Relaxed structures from a DFT study of Ta substituting for Al at the Σ3 (112)[1-10] symmetric tilt grain boundary in CsCl-type RuAl

They can include metastable forms and reference structures, such as a clean host or a free molecule. Learned potentials proposed many of the starting structures, and made any amorphous part.

A bicrystal and its third vector (Al87Ru88Ta), relaxed in r2SCAN:
176
Lattice="8.4373 5.1668 0 -8.4373 5.1668 -0.0001 0 -0.0003 27.1019" pbc="T T T"
Al 1.056 0.949 0
Ru -3.164 3.513 0
Ru 1.054 3.513 0
Ru 5.273 3.515 0
Al -3.164 6.116 0
Al 1.054 6.116 0
Al 5.272 6.116 0
Ru 1.054 8.682 0
Ru -5.273 5.132 1.255
Ru -1.055 5.13 1.255
Ru 3.163 5.132 1.255
Ru 7.382 5.131 1.255
Al -1.055 2.569 1.362
Al 3.163 2.57 1.362
Al -1.055 7.735 1.362
Al 3.164 7.737 1.362
Ru 1.054 1.677 2.456
Al -3.164 4.266 2.518
Al 1.054 4.266 2.518
Al 5.272 4.266 2.517
Ru -3.165 6.845 2.455
Ru 1.055 6.845 2.455
Ru 5.273 6.844 2.456
Al 1.055 9.433 2.517
Al -1.055 0.875 3.746
Ru -5.274 3.452 3.737
Ru -1.055 3.452 3.737
Ru 3.164 3.452 3.737
Al -5.273 6.042 3.746
Al -1.055 6.039 3.738
Al 3.164 6.042 3.746
Ru -1.055 8.62 3.736
Al -3.165 2.571 4.922
Al 1.055 2.571 4.922
Ru -7.383 5.162 4.932
Ru -3.164 5.162 4.931
Ru 1.054 5.162 4.931
Ru 5.273 5.162 4.932
Al -3.165 7.738 4.921
Al 1.055 7.738 4.921
Ru -1.055 1.737 6.168
Al -5.272 4.323 6.169
Al -1.055 4.32 6.17
Al 3.161 4.323 6.169
Ru -5.274 6.905 6.169
Ru -1.055 6.9 6.156
Ru 3.163 6.905 6.169
Al -1.055 9.487 6.169
Al 1.055 0.851 7.367
Ru -3.166 3.435 7.369
Ru 1.055 3.435 7.369
Ru 5.268 3.436 7.365
Al -3.164 6.018 7.365
Al 1.053 6.018 7.365
Al 5.272 6.018 7.367
Ru 1.059 8.602 7.365
Al -1.055 2.6 8.616
Al 3.163 2.599 8.618
Ru -5.272 5.174 8.602
Ru -1.055 5.171 8.602
Ru 3.162 5.174 8.602
Ru 7.382 5.176 8.6
Al -1.055 7.756 8.576
Al 3.164 7.765 8.619
Ru 1.051 1.721 9.802
Al -3.162 4.297 9.795
Al 1.052 4.297 9.795
Al 5.273 4.299 9.788
Ru -3.158 6.887 9.799
Ru 1.047 6.887 9.799
Ru 5.276 6.888 9.802
Al 1.054 9.466 9.788
Al -1.055 0.884 11.026
Al -1.055 6.044 11.02
Al -5.26 6.086 11.014
Al 3.15 6.086 11.014
Ru -1.055 8.619 11.032
Ru -5.276 3.501 11.084
Ru -1.055 3.484 11.092
Ru 3.165 3.501 11.084
Al -3.172 2.609 12.183
Al 1.062 2.609 12.183
Al -3.173 7.769 12.183
Al 1.062 7.769 12.183
Ru -7.368 5.213 12.251
Ru -3.17 5.213 12.288
Ru 1.059 5.213 12.288
Ru 5.257 5.213 12.251
Ru -1.055 1.689 13.551
Al -5.283 4.222 13.551
Al 3.173 4.222 13.55
Al -1.055 4.255 13.551
Ru -5.288 6.812 13.551
Ru 3.177 6.812 13.551
Ru -1.055 6.85 13.551
Ta -1.055 9.436 13.551
Ru -7.368 5.212 14.85
Ru -3.17 5.213 14.813
Ru 1.059 5.213 14.813
Al -3.172 2.609 14.919
Al 1.062 2.609 14.918
Ru 5.257 5.212 14.85
Al -3.173 7.768 14.919
Al 1.062 7.769 14.918
Ru -5.276 3.501 16.017
Ru -1.055 3.483 16.009
Ru 3.165 3.501 16.017
Al -1.055 0.883 16.075
Al -1.055 6.043 16.081
Al -5.26 6.085 16.087
Al 3.15 6.085 16.087
Ru -1.055 8.618 16.069
Ru 1.051 1.72 17.299
Al -3.162 4.296 17.306
Al 1.052 4.296 17.306
Al 5.273 4.299 17.313
Ru -3.157 6.886 17.303
Ru 1.047 6.886 17.303
Ru 5.276 6.887 17.299
Al 1.054 9.465 17.313
Al -1.055 2.599 18.485
Al 3.163 2.598 18.482
Ru -5.272 5.173 18.499
Ru -1.055 5.17 18.499
Ru 3.162 5.173 18.499
Ru 7.382 5.175 18.501
Al -1.055 7.755 18.525
Al 3.164 7.765 18.482
Al 1.055 0.85 19.734
Ru -3.166 3.434 19.732
Ru 1.055 3.434 19.732
Ru 5.269 3.435 19.736
Al -3.163 6.017 19.736
Al 1.053 6.017 19.736
Al 5.272 6.017 19.734
Ru 1.059 8.602 19.736
Ru -1.055 1.736 20.933
Al -5.271 4.322 20.932
Al -1.055 4.319 20.932
Al 3.161 4.322 20.932
Ru -5.273 6.904 20.932
Ru -1.055 6.899 20.945
Ru 3.163 6.904 20.932
Al -1.055 9.486 20.932
Al -3.165 2.57 22.179
Al 1.055 2.57 22.179
Ru -7.382 5.161 22.169
Ru -3.164 5.162 22.17
Ru 1.054 5.162 22.17
Ru 5.273 5.161 22.169
Al -3.165 7.737 22.18
Al 1.055 7.737 22.18
Al -1.055 0.875 23.355
Ru -5.273 3.452 23.364
Ru -1.055 3.451 23.364
Ru 3.164 3.452 23.364
Al -5.273 6.041 23.355
Al -1.055 6.039 23.363
Al 3.164 6.041 23.355
Ru -1.055 8.619 23.365
Ru 1.054 1.676 24.645
Al -3.164 4.266 24.583
Al 1.054 4.266 24.583
Al 5.273 4.266 24.584
Ru -3.165 6.844 24.646
Ru 1.056 6.844 24.646
Ru 5.273 6.843 24.645
Al 1.055 9.433 24.584
Al -1.055 2.568 25.739
Al 3.163 2.569 25.739
Al -1.055 7.734 25.739
Al 3.165 7.736 25.739
Ru -5.273 5.131 25.846
Ru -1.055 5.13 25.846
Ru 3.163 5.131 25.846
Ru 7.382 5.131 25.846

A bicrystal and its third vector (Al43Ru44Ta), relaxed in r2SCAN:
88
Lattice="4.2186 5.1668 0.0001 -4.2186 5.1668 0.0001 0 0.0006 27.1299" pbc="T T T"
Ru 1.056 3.518 0.001
Al -3.163 6.121 0.001
Al 1.054 6.121 0.001
Ru 1.053 8.685 0.001
Ru -1.055 5.136 1.256
Ru 3.164 5.135 1.256
Al -1.055 2.573 1.362
Al -1.055 7.739 1.364
Ru 1.053 1.68 2.457
Al -3.163 4.269 2.518
Al 1.054 4.269 2.518
Ru 1.056 6.847 2.457
Ru -1.055 3.454 3.738
Al -1.055 6.041 3.741
Al 3.164 6.044 3.747
Ru -1.055 8.622 3.739
Al 1.054 2.572 4.922
Ru -3.165 5.163 4.931
Ru 1.055 5.163 4.931
Al 1.055 7.739 4.922
Ru -1.055 1.738 6.171
Al -1.055 4.321 6.169
Al 3.164 4.322 6.171
Ru -1.055 6.901 6.16
Ru 1.053 3.435 7.368
Al -3.164 6.017 7.368
Al 1.055 6.017 7.368
Ru 1.056 8.602 7.368
Al -1.055 2.598 8.62
Ru -1.055 5.167 8.6
Ru 3.164 5.17 8.604
Al -1.055 7.748 8.585
Ru 1.05 1.719 9.803
Al -3.16 4.297 9.798
Al 1.051 4.297 9.798
Ru 1.059 6.886 9.804
Al -1.055 6.061 11.01
Al 3.164 6.051 11.036
Ru -1.055 8.623 11.037
Ru -1.054 3.483 11.097
Al 1.054 2.603 12.194
Al 1.056 7.77 12.194
Ru -3.151 5.212 12.262
Ru 1.041 5.212 12.263
Ru -1.055 1.678 13.566
Al -1.055 4.258 13.566
Ta 3.164 4.26 13.566
Ru -1.055 6.836 13.566
Al 1.054 2.603 14.938
Ru -3.151 5.212 14.871
Ru 1.041 5.212 14.87
Al 1.056 7.77 14.938
Ru -1.054 3.483 16.035
Al -1.055 6.061 16.123
Al 3.164 6.05 16.097
Ru -1.055 8.623 16.096
Ru 1.05 1.719 17.329
Al -3.16 4.297 17.334
Al 1.051 4.297 17.335
Ru 1.059 6.886 17.329
Al -1.055 2.597 18.512
Ru -1.055 5.167 18.532
Ru 3.164 5.17 18.529
Al -1.055 7.748 18.547
Ru 1.053 3.435 19.764
Al -3.164 6.017 19.765
Al 1.055 6.017 19.764
Ru 1.056 8.601 19.764
Ru -1.055 1.738 20.962
Al -1.055 4.321 20.963
Al 3.164 4.321 20.961
Ru -1.055 6.901 20.973
Al 1.054 2.572 22.21
Ru -3.165 5.163 22.201
Ru 1.055 5.163 22.201
Al 1.055 7.739 22.21
Ru -1.055 3.453 23.395
Al -1.055 6.041 23.392
Al 3.164 6.043 23.385
Ru -1.055 8.621 23.394
Al -3.163 4.269 24.614
Al 1.054 4.269 24.614
Ru 1.053 1.68 24.675
Ru 1.056 6.847 24.675
Al -1.055 2.573 25.771
Al -1.055 7.738 25.769
Ru -1.055 5.135 25.876
Ru 3.164 5.135 25.876

A bicrystal and its third vector (Al21Ru22Ta), relaxed in r2SCAN:
44
Lattice="4.2186 0 0 0 5.1668 -0.0001 0 -0.0007 27.1953" pbc="T T T"
Al 1.055 0.952 0
Ru 1.055 3.517 0
Ru 3.164 5.132 1.258
Al 3.164 2.57 1.361
Ru 1.055 1.681 2.456
Al 1.055 4.27 2.517
Al 3.164 0.875 3.741
Ru 3.164 3.454 3.737
Al 1.055 2.572 4.922
Ru 1.055 5.164 4.932
Ru 3.164 1.733 6.16
Al 3.164 4.318 6.169
Al 1.055 0.853 7.371
Ru 1.055 3.438 7.369
Al 3.164 2.581 8.592
Ru 3.164 5.161 8.6
Ru 1.055 1.724 9.807
Al 1.055 4.304 9.809
Al 3.164 0.88 11.021
Ru 3.164 3.454 11.06
Al 1.055 2.611 12.212
Ru 1.055 0.059 12.269
Ru 3.164 1.687 13.597
Ta 3.164 4.266 13.597
Ru 1.055 0.059 14.925
Al 1.055 2.612 14.983
Ru 3.164 3.454 16.135
Al 3.164 0.881 16.174
Ru 1.055 1.725 17.387
Al 1.055 4.305 17.386
Al 3.164 2.582 18.603
Ru 3.164 5.162 18.595
Al 1.055 0.854 19.823
Ru 1.055 3.439 19.826
Ru 3.164 1.734 21.034
Al 3.164 4.319 21.026
Al 1.055 2.574 22.273
Ru 1.055 5.165 22.263
Al 3.164 0.876 23.454
Ru 3.164 3.455 23.458
Ru 1.055 1.681 24.739
Al 1.055 4.27 24.677
Al 3.164 2.57 25.834
Ru 3.164 5.133 25.937
